Relaxed crystal structures

NaBC (P-6m2), relaxed in r2SCAN:
{"group": "P-6m2", "cell": {"a": 2.804, "c": 4.157}, "sites": [["Na", "1a", 0, 0, 0], ["B", "1d", "1/3", "2/3", 0.5], ["C", "1f", "2/3", "1/3", 0.5]]}

CaB2C2 (I4/mcm), relaxed in HSEsol:
{"group": "I4/mcm", "cell": {"a": 5.321, "c": 7.3}, "sites": [["Ca", "4a", 0, 0, 0.25], ["B", "8h", 0.3615, 0.8615, 0], ["C", "8h", 0.1596, 0.6596, 0]]}

CaBeC (P4/nmm), relaxed in HSEsol:
{"group": "P4/nmm", "origin": 2, "cell": {"a": 3.24, "c": 8.08}, "sites": [["Be", "2a", 0.75, 0.25, 0], ["C", "2c", 0.25, 0.25, 0.1226], ["Ca", "2c", 0.25, 0.25, 0.7368]]}

Mg2Be8C5 (I4/mmm), relaxed in r2SCAN:
{"group": "I4/mmm", "cell": {"a": 3.11, "c": 23.762}, "sites": [["C", "2a", 0, 0, 0], ["Be", "8g", 0, 0.5, 0.0456], ["C", "4e", 0, 0, 0.4093], ["Be", "8g", 0, 0.5, 0.1368], ["C", "4e", 0, 0, 0.1827], ["Mg", "4e", 0, 0, 0.2853]]}
